Relaxed crystal structures

Ni2VO4 (I41/amd), relaxed in r2SCAN+U:
{"group": "I4_1/amd", "origin": 2, "cell": {"a": 5.811, "c": 8.423}, "sites": [["Ni", "8c", 0, 0, 0], ["V", "4b", 0, 0.25, 0.375], ["O", "16h", 0, 0.0005, 0.2466]]}

Ni2MnO4 (Imma), relaxed in r2SCAN+U:
{"group": "Imma", "cell": {"a": 5.823, "b": 6.454, "c": 7.242}, "sites": [["Ni", "4a", 0, 0, 0], ["Ni", "4c", 0.25, 0.25, 0.25], ["Mn", "4e", 0, 0.25, 0.7104], ["O", "8h", 0, 0.0439, 0.2669], ["O", "8i", 0.221, 0.25, 0.9343]]}
